Relaxed point defects in CdSiP2 (Pca21)

Each is one defect in a periodic cell, named by the atoms that it adds and removes. Nearby atoms may have rearranged, and its site needn't be the most stable one. Unless it was free, the lattice is the bulk crystal's, which may come from another functional.

One interstitial P atom (Cd16P33Si16, charge -1), loosely relaxed in r2SCAN:
65
Lattice="6.6146 -8.026 0 -6.6146 -8.026 0 0 0 -12.817" pbc="T T T"
Cd -0.685 -13.019 -12.728
P 1.079 -14.675 -10.805
P -3.58 -7.632 -10.719
P 5.589 -9.208 -10.586
P -0.735 -9.135 -10.6
P 2.415 -6.871 -10.588
P 2.719 -11.328 -10.314
P -3.988 -11.183 -10.296
P -0.52 -4.777 -10.329
P -0.852 -12.622 -10.168
Si 1.287 -12.919 -9.58
Si -1.892 -10.791 -9.627
Cd 1.635 -9.124 -9.638
Cd 4.816 -6.922 -9.615
Si 1.595 -5.028 -9.648
Si -1.792 -3.047 -9.646
Cd -5.318 -9.196 -9.502
Cd -1.52 -6.913 -9.534
P 1.603 -13.158 -7.368
P -1.701 -10.734 -7.386
P 1.665 -5.175 -7.402
P -1.646 -2.789 -7.405
P -4.72 -8.786 -7.053
P 1.923 -8.846 -7.087
P 5.2 -7.139 -7.077
P -1.373 -7.122 -7.026
Cd -2.634 -4.942 -6.465
Si 0.732 -14.992 -6.416
Cd 0.659 -10.993 -6.397
Si 4.084 -8.991 -6.43
Si -2.554 -8.947 -6.394
Si 0.802 -7.001 -6.427
Cd 4.021 -4.925 -6.444
Cd 0.716 -2.998 -6.44
P 0.855 -14.816 -4.164
P 4.193 -9.167 -4.166
P 0.919 -6.823 -4.174
P -2.461 -9.154 -4.142
P -2.737 -4.788 -3.917
P 3.894 -4.776 -3.885
P 0.572 -3.185 -3.892
P 0.575 -11.186 -3.848
Cd -4.872 -9.013 -3.256
Cd -1.475 -6.942 -3.298
Si 1.765 -13.005 -3.19
Si -1.564 -10.987 -3.193
Cd 1.807 -9.027 -3.198
Cd 5.092 -6.951 -3.192
Si 1.765 -4.981 -3.217
Si -1.565 -2.993 -3.233
P 1.649 -13.296 -0.964
P -1.644 -10.827 -0.95
P 1.663 -5.183 -0.98
P -1.673 -2.82 -0.991
P -1.86 -7.181 -0.817
P -5.261 -8.883 -0.738
P 1.444 -8.874 -0.668
P 4.706 -7.155 -0.664
Si -0.732 -8.97 -0.056
Cd -0.723 -5.014 -0.062
Cd 2.582 -11.116 -0.041
Cd -4.031 -11.004 -0.029
Si -3.991 -7.153 -0.007
Si 2.546 -7.018 -0.029
Si -0.785 -0.984 -0.033

One interstitial P atom (Cd16P33Si16, charge -3), loosely relaxed in r2SCAN:
65
Lattice="6.6146 -8.026 0 -6.6146 -8.026 0 0 0 -12.817" pbc="T T T"
Cd -0.67 -4.954 -12.812
Si -3.897 -6.555 -12.566
P -3.381 -4.453 -11.399
P -0.996 -9.232 -10.63
P 2.545 -6.895 -10.579
P -0.938 -1.379 -10.643
P -4.327 -7.077 -10.407
P -0.479 -12.906 -10.29
P -3.838 -11.348 -10.304
P -0.515 -4.937 -10.251
Cd 1.382 -8.986 -9.822
Si -2.004 -3.224 -9.808
Si 1.741 -12.958 -9.707
Si -1.711 -11.132 -9.66
Cd 4.983 -7.121 -9.665
Cd -5.2 -9.306 -9.621
Cd -1.87 -7.034 -9.592
Si 1.618 -5.109 -9.589
P 2.557 -10.97 -8.949
P 1.608 -13.368 -7.377
P -1.615 -10.891 -7.411
P -1.506 -2.868 -7.446
P 1.736 -5.216 -7.348
P -4.633 -8.951 -7.095
P 1.89 -8.844 -7.095
P 5.247 -7.298 -7.104
P -1.345 -7.205 -7.053
Cd 0.764 -11.115 -6.498
Si 4.08 -9.141 -6.492
Cd 4.119 -5.083 -6.456
Cd -2.624 -4.987 -6.503
Si -2.492 -9.052 -6.445
Si -5.827 -7.161 -6.43
Si 0.821 -7.016 -6.373
Cd 0.77 -3.053 -6.4
P 0.829 -14.933 -4.195
P -2.481 -9.222 -4.166
P 4.141 -9.23 -4.212
P 0.819 -6.793 -4.112
P 0.542 -11.225 -3.931
P -2.763 -4.835 -3.937
P 3.881 -4.844 -3.897
P 0.602 -3.173 -3.865
Si 1.694 -13.069 -3.304
Cd 1.749 -9.046 -3.289
Si -1.564 -3.024 -3.275
Si -1.582 -11.046 -3.237
Cd -1.595 -6.993 -3.209
Cd 5.067 -7.039 -3.231
Si 1.751 -4.984 -3.193
Cd -4.858 -9.02 -3.069
P 1.523 -13.159 -1.109
P -1.662 -2.815 -1.066
P -1.699 -10.846 -0.996
P 1.708 -5.106 -0.955
P 1.29 -8.728 -0.74
P 4.671 -7.212 -0.696
P -1.899 -7.121 -0.664
P -5.199 -8.637 -0.57
Cd 2.47 -10.864 -0.298
Si -0.858 -8.993 -0.052
Si -0.738 -1.014 -0.06
Cd -0.769 -13.035 -0.01
Cd -4.09 -10.864 -0.019
Si 2.533 -6.973 -0.028

One interstitial P atom (Cd16P33Si16, charge +2, atomic moments summing to 0.5 μB), loosely relaxed in r2SCAN:
65
Lattice="6.6146 -8.026 0 -6.6146 -8.026 0 0 0 -12.817" pbc="T T T"
Cd -0.816 -13.024 -12.803
Cd -3.994 -11.043 -12.811
Si -0.778 -9.067 -12.769
Si 2.523 -7.058 -12.814
P -2.581 -5.954 -11.452
P -4.46 -6.883 -10.701
P 2.46 -6.879 -10.558
P -0.815 -1.201 -10.583
P -0.762 -9.308 -10.535
P -0.619 -12.867 -10.257
P 2.756 -11.256 -10.291
P -3.836 -11.238 -10.277
P -0.451 -4.784 -10.304
Si 1.495 -13.004 -9.601
Si -1.738 -11.058 -9.561
Cd 1.624 -9.086 -9.56
Cd 4.843 -7.05 -9.616
Si 1.677 -5.034 -9.576
Si -1.722 -3.015 -9.615
Cd -5.056 -9.152 -9.535
Cd -1.306 -7.144 -9.436
P 1.68 -13.232 -7.386
P -1.614 -2.825 -7.38
P -1.631 -10.84 -7.334
P 1.703 -5.189 -7.344
P 5.241 -7.19 -7.097
P -4.664 -8.851 -7.044
P 1.947 -8.864 -7.044
P -1.35 -7.148 -6.959
Si 0.772 -15.054 -6.436
Cd 0.738 -11.05 -6.43
Si -2.507 -9.006 -6.377
Si 4.112 -9.018 -6.427
Si 0.833 -7.024 -6.377
Cd -2.593 -4.963 -6.407
Cd 4.073 -5.016 -6.41
Cd 0.74 -3.019 -6.411
P 0.831 -14.86 -4.183
P 4.172 -9.182 -4.169
P -2.438 -9.143 -4.094
P 0.888 -6.842 -4.119
P 0.557 -11.178 -3.891
P -2.775 -4.806 -3.86
P 3.895 -4.795 -3.88
P 0.554 -3.205 -3.868
Si 1.681 -13.012 -3.267
Cd -4.869 -9.047 -3.304
Si -1.567 -11.008 -3.216
Cd 1.795 -9.052 -3.207
Cd 5.069 -6.979 -3.211
Cd -1.515 -6.898 -3.209
Si 1.77 -4.992 -3.236
Si -1.59 -2.992 -3.242
P 1.506 -13.211 -1.045
P -1.679 -10.833 -0.974
P 1.752 -5.209 -1.002
P -1.789 -2.788 -1.007
P -5.328 -8.979 -0.764
P 1.344 -8.851 -0.672
P 4.665 -7.192 -0.669
P -2.044 -7.178 -0.439
Si -4.368 -7.084 -0.182
Cd -0.458 -4.676 -0.093
Cd 2.49 -11.076 -0.012
Si 5.77 -9.032 -0.035

One interstitial P atom (Cd16P33Si16, charge -2, atomic moments summing to 0.3 μB), loosely relaxed in r2SCAN:
65
Lattice="6.6146 -8.026 0 -6.6146 -8.026 0 0 0 -12.817" pbc="T T T"
Cd -4.059 -11.024 -12.807
Si -4.121 -7.039 -12.76
Cd -0.736 -5.016 -12.768
P 3.201 -11.974 -11.093
P -1.086 -9.185 -10.651
P 2.581 -6.835 -10.597
P -0.918 -1.272 -10.605
P -4.296 -6.996 -10.516
P -0.5 -12.855 -10.315
P -3.849 -11.284 -10.272
P -0.494 -4.861 -10.226
Si 1.663 -12.984 -9.657
Si -1.715 -11.085 -9.653
Cd 1.2 -8.711 -9.723
Si -1.889 -3.078 -9.668
Cd -5.153 -9.196 -9.623
Cd 4.98 -7.04 -9.641
Cd -1.877 -6.944 -9.625
Si 1.635 -5.079 -9.61
P 2.414 -10.828 -9.279
P 1.649 -13.332 -7.379
P -1.593 -10.891 -7.404
P 1.757 -5.253 -7.367
P -1.525 -2.883 -7.402
P -4.626 -8.944 -7.091
P 1.937 -8.863 -7.088
P 5.287 -7.271 -7.091
P -1.331 -7.227 -7.091
Cd 0.782 -11.097 -6.464
Si 4.115 -9.101 -6.464
Cd -2.591 -5.032 -6.483
Si -2.478 -9.06 -6.442
Si -5.788 -7.142 -6.416
Si 0.821 -7.045 -6.394
Cd 4.122 -5.067 -6.435
Cd 0.802 -3.085 -6.433
P 0.862 -14.949 -4.167
P 4.161 -9.256 -4.192
P -2.426 -9.237 -4.175
P 0.836 -6.843 -4.133
P 0.574 -11.265 -3.899
P -2.742 -4.86 -3.931
P 3.887 -4.874 -3.883
P 0.609 -3.218 -3.896
Si 1.74 -13.097 -3.261
Cd 1.76 -9.069 -3.258
Si -1.539 -3.056 -3.269
Si -1.565 -11.077 -3.234
Cd -4.814 -9.089 -3.174
Cd 5.09 -7.062 -3.225
Cd -1.555 -7.009 -3.197
Si 1.751 -5.027 -3.21
P -1.663 -2.87 -1.053
P 1.599 -13.268 -1.04
P -1.712 -10.876 -0.999
P 1.635 -5.174 -0.971
P -5.271 -8.855 -0.654
P 1.281 -8.745 -0.709
P -1.98 -7.156 -0.667
P 4.687 -7.196 -0.692
Cd 2.474 -10.909 -0.419
Si -0.877 -9.016 -0.067
Si -0.817 -1.029 -0.05
Cd -0.731 -13.044 -0.027
Si 2.546 -6.987 -0.036

One interstitial Cd atom (Cd17P32Si16, charge +2), relaxed in r2SCAN:
65
Lattice="6.6146 -8.026 0 -6.6146 -8.026 0 0 0 -12.817" pbc="T T T"
Cd -0.752 -13.028 -12.799
Cd -3.959 -11.022 -12.804
Si -0.812 -8.995 -12.815
Si -0.81 -1.036 -12.813
Cd -2.822 -5.024 -11.796
P -0.85 -9.212 -10.564
P 2.482 -6.854 -10.57
P -4.232 -6.892 -10.548
P -0.848 -1.175 -10.548
P -0.594 -12.85 -10.258
P -3.866 -11.231 -10.278
P 2.739 -11.224 -10.238
P -0.555 -4.822 -10.241
Si 1.503 -13.059 -9.551
Si -1.743 -11.035 -9.595
Cd 1.504 -8.992 -9.596
Cd 4.854 -7.01 -9.586
Si 1.616 -5.036 -9.616
Cd -5.102 -9.145 -9.525
Cd -1.759 -7.07 -9.536
Si -1.71 -2.982 -9.546
P -1.637 -10.841 -7.365
P 1.675 -5.199 -7.384
P 1.664 -13.227 -7.337
P -1.628 -2.823 -7.326
P 1.927 -8.875 -7.072
P 5.23 -7.187 -7.063
P -4.693 -8.858 -7.033
P -1.388 -7.179 -7.034
Si 0.763 -15.059 -6.398
Cd 0.715 -11.043 -6.398
Si -2.524 -9.021 -6.403
Si 4.09 -9.014 -6.407
Si 0.784 -7.032 -6.435
Cd -2.586 -5 -6.404
Cd 4.043 -5 -6.436
Cd 0.738 -3.034 -6.399
P 0.85 -6.843 -4.173
P 0.842 -14.878 -4.137
P -2.446 -9.196 -4.14
P 4.168 -9.199 -4.144
P 0.569 -11.219 -3.852
P -2.754 -4.838 -3.865
P 3.901 -4.824 -3.898
P 0.553 -3.209 -3.854
Cd -4.846 -9.066 -3.27
Cd 1.771 -9.043 -3.276
Si 1.766 -5.013 -3.278
Si 1.727 -13.041 -3.223
Si -1.571 -11.033 -3.217
Cd -1.535 -6.987 -3.218
Cd 5.071 -6.995 -3.202
Si -1.593 -3.028 -3.229
P 1.601 -13.261 -0.966
P -1.637 -10.837 -0.969
P 1.834 -5.18 -1.03
P -1.733 -2.852 -0.963
P -5.298 -8.975 -0.724
P 1.303 -8.731 -0.74
P -2.005 -7.181 -0.657
P 4.711 -7.217 -0.66
Cd 2.408 -10.85 -0.136
Si -4.228 -7.16 -0.068
Cd -0.396 -4.925 -0.149
Si 2.57 -7.025 -0.005

One interstitial Si atom (Cd16P32Si17, charge +4), relaxed in r2SCAN:
65
Lattice="6.6146 -8.026 0 -6.6146 -8.026 0 0 0 -12.817" pbc="T T T"
P -0.818 -9.265 -10.605
P 5.641 -9.176 -10.593
P 2.43 -6.839 -10.613
P -4.207 -6.854 -10.439
P -0.625 -12.86 -10.297
P -3.841 -11.244 -10.305
P 2.727 -11.212 -10.306
P -0.535 -4.747 -10.315
Cd -1.441 -6.997 -9.87
Cd -5.231 -9.235 -9.801
Si 1.486 -12.95 -9.672
Cd 1.563 -9.04 -9.67
Si 1.594 -5.013 -9.663
Si -1.734 -11.04 -9.61
Cd 4.787 -6.982 -9.627
Si -1.777 -3.005 -9.631
Si -3.637 -7.054 -8.174
P 1.725 -13.343 -7.401
P -1.579 -10.898 -7.368
P 1.716 -5.186 -7.433
P -1.654 -2.76 -7.401
P -4.614 -8.8 -7.1
P 1.917 -8.835 -7.143
P 5.22 -7.192 -7.094
P -1.538 -7.163 -7.028
Si 0.831 -6.981 -6.474
Si 4.059 -8.988 -6.393
Cd 4.051 -5.012 -6.387
Cd 0.624 -3.16 -6.414
Si 0.671 -15.07 -6.282
Cd 0.746 -10.907 -6.287
Si -2.462 -9.134 -6.306
Cd -2.539 -4.79 -6.221
P 4.125 -9.208 -4.155
P 0.841 -6.855 -4.229
P 0.842 -14.926 -4.06
P -2.425 -9.247 -4.084
P 3.864 -4.87 -3.879
P 0.569 -3.17 -3.889
P 0.588 -11.288 -3.808
P -2.72 -4.862 -3.754
Si 1.719 -5.015 -3.252
Si -1.568 -11.117 -3.191
Cd 1.742 -9.06 -3.219
Cd -1.507 -7.035 -3.179
Cd 5.032 -7.028 -3.185
Si -1.574 -2.993 -3.207
Si 1.751 -13.091 -3.14
Cd -4.821 -9.086 -3.139
P -1.653 -10.903 -0.965
P 1.62 -5.225 -1.019
P -1.663 -2.826 -0.977
P 1.661 -13.277 -0.889
P 1.396 -8.885 -0.694
P 4.68 -7.191 -0.673
P -5.223 -8.923 -0.594
P -1.881 -7.216 -0.631
Cd -4.003 -11.124 -0.052
Cd 2.595 -11.052 -0.055
Si -0.75 -9.072 -0.058
Si -4.029 -7.119 -0.07
Si 2.516 -7.038 -0.06
Cd -0.712 -4.992 -0.061
Cd -0.725 -13.075 -0.038
Si -0.807 -0.99 -0.036

One interstitial Si atom (Cd16P32Si17, charge +2), loosely relaxed in r2SCAN:
65
Lattice="6.6146 -8.026 0 -6.6146 -8.026 0 0 0 -12.817" pbc="T T T"
Cd -0.755 -13.045 -12.795
Cd -3.971 -11.014 -12.785
Si -0.795 -9.032 -12.807
Si 2.553 -7.029 -12.814
Si -2.811 -5.148 -11.508
P -0.85 -9.273 -10.554
P 2.452 -6.877 -10.557
P -4.203 -6.824 -10.556
P -0.82 -1.158 -10.55
P 2.748 -11.264 -10.259
P -3.897 -11.246 -10.255
P -0.613 -4.834 -10.311
P -0.617 -12.878 -10.241
Si -1.771 -11.068 -9.573
Cd 1.494 -9.026 -9.558
Cd 4.82 -7.03 -9.565
Si 1.584 -5.063 -9.592
Si -1.699 -2.97 -9.565
Si 1.472 -13.035 -9.515
Cd -5.093 -9.129 -9.495
Cd -1.688 -7.139 -9.499
P 1.657 -5.201 -7.36
P 1.669 -13.218 -7.309
P -1.641 -10.848 -7.345
P -1.628 -2.831 -7.337
P 1.926 -8.874 -7.045
P -4.685 -8.848 -7.008
P -1.387 -7.178 -7.001
P 5.23 -7.192 -7.048
Si 0.762 -15.05 -6.374
Cd 0.709 -11.042 -6.371
Si -2.52 -9.026 -6.369
Si 4.094 -9.022 -6.398
Si 0.788 -7.034 -6.395
Cd -2.579 -4.995 -6.371
Cd 4.035 -5.008 -6.425
Cd 0.733 -3.025 -6.374
P 0.847 -14.871 -4.111
P -2.436 -9.184 -4.104
P 4.172 -9.194 -4.138
P 0.849 -6.84 -4.135
P 3.903 -4.824 -3.891
P 0.573 -11.214 -3.829
P -2.742 -4.831 -3.829
P 0.567 -3.204 -3.829
Si 1.733 -13.031 -3.194
Si -1.569 -11.038 -3.201
Cd -4.841 -9.058 -3.238
Cd 1.779 -9.041 -3.242
Cd 5.07 -6.991 -3.187
Si 1.779 -5.01 -3.241
Si -1.582 -3.008 -3.207
Cd -1.531 -6.977 -3.149
P -1.648 -10.859 -0.957
P 1.821 -5.171 -1.001
P -1.71 -2.831 -0.95
P 1.613 -13.231 -0.931
P -5.262 -8.928 -0.69
P 1.326 -8.775 -0.705
P 4.699 -7.209 -0.644
P -1.938 -7.162 -0.548
Cd -0.474 -4.932 -0.191
Cd 2.475 -10.902 -0.086
Si -4.171 -7.101 -0.061
Si -0.789 -1.01 0

One interstitial Si atom (Cd16P32Si17, charge +3, atomic moments summing to 0.5 μB), loosely relaxed in r2SCAN:
65
Lattice="6.6146 -8.026 0 -6.6146 -8.026 0 0 0 -12.817" pbc="T T T"
Cd -0.748 -13.025 -12.79
Cd -3.979 -11.027 -12.803
Si -0.796 -9.025 -12.797
Si -2.769 -5.193 -11.473
P 2.473 -6.893 -10.569
P -4.16 -6.809 -10.563
P -0.8 -1.147 -10.55
P -0.834 -9.283 -10.547
P -3.889 -11.266 -10.274
P 2.816 -11.33 -10.304
P -0.63 -4.838 -10.259
P -0.604 -12.87 -10.241
Si -1.773 -11.075 -9.557
Cd 1.512 -9.04 -9.582
Cd 4.835 -7.024 -9.557
Si 1.607 -5.089 -9.612
Si 1.475 -13.047 -9.498
Cd -5.077 -9.166 -9.484
Cd -1.657 -7.171 -9.452
Si -1.671 -2.948 -9.538
P 1.644 -5.2 -7.383
P 1.677 -13.212 -7.299
P -1.653 -10.844 -7.332
P -1.626 -2.82 -7.32
P 1.931 -8.891 -7.066
P -4.689 -8.837 -7.01
P -1.388 -7.171 -6.971
P 5.221 -7.172 -7.043
Si 0.755 -15.04 -6.367
Cd 0.701 -11.04 -6.364
Si -2.525 -9.018 -6.357
Si 4.094 -9.008 -6.397
Si 0.794 -7.043 -6.409
Cd -2.576 -4.982 -6.36
Cd 4.017 -4.995 -6.405
Cd 0.741 -3.022 -6.38
P 0.846 -14.872 -4.107
P -2.441 -9.184 -4.094
P 4.165 -9.187 -4.141
P 0.854 -6.849 -4.148
P 3.886 -4.822 -3.869
P 0.567 -11.216 -3.827
P -2.745 -4.83 -3.826
P 0.557 -3.202 -3.841
Cd -4.849 -9.064 -3.25
Cd 1.775 -9.047 -3.251
Si 1.73 -13.03 -3.198
Si -1.573 -11.038 -3.197
Cd -1.528 -6.972 -3.17
Cd 5.069 -6.989 -3.196
Si 1.753 -5.011 -3.244
Si -1.588 -3.003 -3.222
P -1.653 -10.845 -0.954
P 1.765 -5.179 -0.993
P -1.72 -2.797 -0.965
P 1.623 -13.225 -0.929
P -5.271 -8.936 -0.7
P 1.319 -8.772 -0.712
P 4.701 -7.186 -0.654
P -1.973 -7.161 -0.548
Cd -0.531 -4.898 -0.194
Cd 2.476 -10.896 -0.126
Si -4.203 -7.109 -0.074
Si 2.551 -7.03 -0.005
Si -0.792 -0.99 -0.004

One interstitial Si atom (Cd16P32Si17, charge +1, atomic moments summing to 0.4 μB), loosely relaxed in r2SCAN:
65
Lattice="6.6146 -8.026 0 -6.6146 -8.026 0 0 0 -12.817" pbc="T T T"
Cd -0.774 -13.05 -12.804
Cd -3.997 -10.98 -12.798
Si 2.547 -7.022 -12.803
Si -2.876 -5.158 -11.434
P -0.821 -9.246 -10.562
P 2.46 -6.841 -10.551
P -4.28 -6.872 -10.54
P -0.81 -1.18 -10.548
P -3.84 -11.231 -10.267
P -0.597 -4.875 -10.295
P -0.611 -12.867 -10.247
P 2.756 -11.262 -10.247
Si -1.732 -11.037 -9.586
Cd 1.528 -9.007 -9.581
Cd 4.827 -7.033 -9.589
Si 1.602 -5.003 -9.585
Si -1.686 -3.006 -9.57
Si 1.474 -13.043 -9.528
Cd -5.081 -9.164 -9.49
Cd -1.71 -7.124 -9.514
P 1.675 -13.227 -7.319
P -1.635 -10.846 -7.349
P 1.691 -5.202 -7.347
P -1.611 -2.831 -7.335
P 1.941 -8.872 -7.055
P 5.238 -7.199 -7.067
P -4.677 -8.87 -7.006
P -1.377 -7.184 -7.006
Si 0.769 -15.067 -6.396
Cd 0.718 -11.038 -6.394
Si -2.514 -9.026 -6.367
Si 4.105 -9.027 -6.396
Si 0.802 -7.03 -6.398
Cd -2.571 -4.995 -6.376
Cd 4.059 -5.013 -6.412
Cd 0.743 -3.044 -6.362
P 0.828 -14.877 -4.146
P -2.449 -9.193 -4.104
P 4.165 -9.208 -4.135
P 0.838 -6.843 -4.133
P 0.558 -11.202 -3.856
P 3.891 -4.829 -3.877
P -2.766 -4.84 -3.835
P 0.561 -3.205 -3.823
Si 1.692 -13.033 -3.225
Si -1.576 -11.04 -3.196
Cd -4.856 -9.05 -3.223
Cd 1.773 -9.04 -3.225
Cd 5.065 -7.002 -3.182
Si 1.764 -5.015 -3.223
Si -1.589 -3.026 -3.197
Cd -1.549 -6.985 -3.137
P 1.559 -13.203 -0.99
P -1.657 -10.859 -0.953
P 1.796 -5.164 -0.985
P -1.689 -2.838 -0.946
P -5.242 -8.862 -0.688
P 1.342 -8.786 -0.687
P 4.69 -7.22 -0.64
P -1.93 -7.162 -0.55
Cd 2.489 -10.948 -0.116
Cd -0.508 -4.964 -0.128
Si -0.794 -9.027 -0.004
Si -4.157 -6.998 -0.028
Si -0.768 -1.01 0

P in place of one Cd atom (Cd15P33Si16, charge +3), relaxed in r2SCAN:
64
Lattice="6.6146 -8.026 0 -6.6146 -8.026 0 0 0 -12.817" pbc="T T T"
Cd 2.609 -11.076 -12.802
Cd -4.049 -10.976 -12.788
Si -0.679 -9.008 -12.759
Si 2.52 -7.095 -12.762
Si -4.058 -6.901 -12.793
Si -0.683 -0.972 -12.761
P -0.82 -9.213 -10.525
P 2.502 -6.901 -10.533
P -4.137 -6.825 -10.548
P -0.529 -4.866 -10.501
P -0.801 -1.157 -10.532
P -0.564 -12.868 -10.275
P -3.859 -11.209 -10.282
P 2.727 -11.211 -10.283
Si 1.652 -5.038 -9.698
Si -1.755 -2.991 -9.699
Si 1.574 -13.034 -9.6
Si -1.728 -11.063 -9.601
Cd -5.031 -9.039 -9.576
Cd -1.762 -7.027 -9.618
Cd 1.549 -9.067 -9.541
Cd 4.885 -6.997 -9.537
P 1.583 -5.191 -7.454
P 1.642 -13.21 -7.367
P -1.683 -10.877 -7.353
P -1.619 -2.887 -7.431
P -4.707 -8.841 -7.058
P -1.386 -7.185 -7.098
P 1.913 -8.896 -7.029
P 5.182 -7.197 -7.011
Si 0.772 -7.041 -6.458
Si 0.75 -15.041 -6.421
Cd 0.67 -11.061 -6.406
Si 4.09 -9.089 -6.43
Si -2.541 -9.015 -6.434
Cd -2.609 -5.025 -6.449
Cd 3.945 -5.013 -6.376
Cd 0.727 -2.999 -6.447
P 0.825 -14.859 -4.161
P -2.477 -9.186 -4.156
P 0.856 -6.853 -4.178
P 4.165 -9.26 -4.125
P 0.529 -11.216 -3.857
P -2.775 -4.867 -3.894
P 0.553 -3.17 -3.884
P 3.81 -4.827 -3.754
Cd 1.763 -9.066 -3.258
Cd -1.525 -6.994 -3.276
Cd 5.063 -7.018 -3.269
Si 1.702 -13.03 -3.227
Si -1.6 -11.01 -3.202
Cd -4.861 -9.013 -3.241
Si 1.641 -4.994 -3.244
Si -1.57 -3.109 -3.245
P 1.612 -13.177 -0.982
P -1.711 -10.751 -0.955
P 1.502 -5.179 -0.876
P -1.541 -3.004 -0.882
P 1.433 -8.895 -0.695
P -5.153 -8.785 -0.688
P 4.663 -7.255 -0.717
P -1.764 -6.984 -0.649
Cd -0.745 -13.022 0
P -0.607 -5.005 -0.03

P in place of one Cd atom (Cd15P33Si16, charge +1), loosely relaxed in r2SCAN:
64
Lattice="6.6146 -8.026 0 -6.6146 -8.026 0 0 0 -12.817" pbc="T T T"
Cd -0.663 -12.978 -12.808
Si -0.701 -9.149 -12.774
Si 2.47 -7.067 -12.782
Si -3.992 -6.953 -12.794
P -0.766 -5.245 -12.769
Cd 2.456 -2.989 -12.791
P -0.8 -1.172 -10.637
P -0.817 -9.269 -10.519
P 2.506 -6.924 -10.536
P -4.113 -6.844 -10.54
P -0.497 -4.959 -10.457
P -0.532 -12.877 -10.263
P -3.858 -11.256 -10.264
P 2.77 -11.24 -10.344
Si -1.704 -3.032 -9.764
Si 1.638 -5.085 -9.66
Si 1.611 -13.038 -9.609
Si -1.724 -11.093 -9.578
Cd -5.055 -9.063 -9.615
Cd 1.57 -9.112 -9.588
Cd -1.744 -7.072 -9.59
Cd 4.912 -7.036 -9.607
P -1.608 -2.858 -7.481
P 1.678 -13.204 -7.365
P 1.612 -5.205 -7.413
P -1.677 -10.879 -7.327
P 1.904 -8.882 -7.071
P -4.703 -8.841 -7.074
P -1.395 -7.18 -7.065
P 5.208 -7.163 -7.072
Si 4.092 -9.04 -6.499
Si 0.764 -15.033 -6.425
Cd 0.69 -11.057 -6.391
Si -2.544 -9.014 -6.409
Si 0.766 -7.04 -6.432
Cd -2.578 -4.98 -6.398
Cd 0.721 -3.006 -6.45
Cd 3.947 -5.019 -6.345
P 0.818 -14.844 -4.157
P 4.126 -9.176 -4.231
P 0.819 -6.847 -4.153
P -2.467 -9.173 -4.133
P 0.526 -3.142 -3.904
P 0.515 -11.224 -3.838
P -2.739 -4.78 -3.844
P 3.747 -4.81 -3.756
Si 1.73 -13.023 -3.21
Si -1.628 -11.028 -3.185
Cd 1.752 -9.055 -3.229
Cd -4.863 -9.012 -3.22
Cd -1.556 -6.959 -3.184
Cd 5.029 -6.99 -3.241
Si 1.57 -4.98 -3.187
Si -1.591 -2.919 -3.219
P 1.706 -13.179 -0.957
P -1.464 -2.697 -1.008
P -1.757 -10.868 -0.947
P 1.353 -5.234 -0.814
P 1.433 -8.938 -0.667
P -5.162 -8.75 -0.679
P 4.627 -7.044 -0.69
P -1.727 -7.214 -0.562
Cd 2.814 -11.047 -0.081
Si 5.854 -8.848 -0.079

P in place of one Cd atom (Cd15P33Si16, charge +2, atomic moments summing to 0.5 μB), loosely relaxed in r2SCAN:
64
Lattice="6.6146 -8.026 0 -6.6146 -8.026 0 0 0 -12.817" pbc="T T T"
Cd -0.707 -12.987 -12.812
Cd -4.097 -11.004 -12.785
Si -0.695 -9.075 -12.765
Si 2.509 -7.086 -12.772
Si -4.022 -6.928 -12.788
P -0.666 -5.164 -12.803
P -0.795 -1.177 -10.596
P -0.819 -9.247 -10.52
P 2.513 -6.923 -10.534
P -4.127 -6.843 -10.539
P -0.508 -4.938 -10.485
P -0.546 -12.875 -10.269
P -3.857 -11.243 -10.269
P 2.754 -11.233 -10.309
Si 1.646 -5.075 -9.68
Si -1.721 -3.025 -9.738
Si 1.594 -13.041 -9.603
Si -1.725 -11.083 -9.585
Cd -5.044 -9.063 -9.593
Cd 1.559 -9.097 -9.568
Cd -1.756 -7.061 -9.596
Cd 4.911 -7.027 -9.581
P -1.611 -2.873 -7.46
P 1.663 -13.209 -7.365
P 1.599 -5.201 -7.433
P -1.677 -10.877 -7.337
P 1.908 -8.892 -7.055
P -4.706 -8.846 -7.063
P -1.39 -7.182 -7.077
P 5.199 -7.178 -7.05
Si 4.092 -9.06 -6.476
Si 0.759 -15.038 -6.424
Cd 0.683 -11.061 -6.396
Si -2.543 -9.014 -6.419
Si 0.771 -7.043 -6.445
Cd -2.592 -4.999 -6.417
Cd 3.945 -5.016 -6.364
Cd 0.723 -3.007 -6.441
P 0.822 -14.85 -4.16
P 4.141 -9.204 -4.192
P 0.834 -6.849 -4.165
P -2.467 -9.174 -4.142
P -2.755 -4.813 -3.862
P 0.543 -3.154 -3.882
P 0.521 -11.22 -3.846
P 3.775 -4.812 -3.76
Cd 5.046 -6.994 -3.262
Si 1.717 -13.026 -3.217
Si -1.615 -11.016 -3.192
Cd 1.754 -9.058 -3.245
Cd -4.856 -9.008 -3.233
Cd -1.542 -6.969 -3.223
Si 1.606 -4.991 -3.207
Si -1.585 -2.991 -3.24
P 1.655 -13.186 -0.968
P -1.597 -2.734 -0.98
P -1.733 -10.809 -0.949
P 1.437 -5.222 -0.832
P 1.426 -8.909 -0.684
P -5.142 -8.773 -0.686
P 4.656 -7.132 -0.708
P -1.744 -7.11 -0.595
Cd 2.667 -11.062 -0.02
Si -0.71 -0.88 -0.023
